Relaxed structures from a DFT study of CuBr (F-43m)

They can include metastable forms and reference structures, such as a clean host or a free molecule. Learned potentials proposed many of the starting structures, and made any amorphous part.

A crystal (1 Br and 1 Cu atoms), relaxed in rev-vdW-DF2:
2
Lattice="-2.0085 2.0085 2.8407 2.0085 -2.0085 2.8407 2.0085 2.0085 -2.8407" pbc="T T T"
Br 0 0 0
Cu 0 2.009 1.42

A crystal (1 Br and 1 Cu atoms), relaxed in rev-vdW-DF2:
2
Lattice="0 2.8406 2.8406 2.8406 0 2.8406 2.8406 2.8406 0" pbc="T T T"
Br 0 0 0
Cu 4.261 4.261 4.261

A crystal (CuBr), relaxed in rev-vdW-DF2:
{"group": "P4/nmm", "origin": 2, "cell": {"a": 3.847, "c": 5.931}, "sites": [["Br", "2c", 0.25, 0.25, 0.2749], ["Cu", "2a", 0.25, 0.75, 0]]}
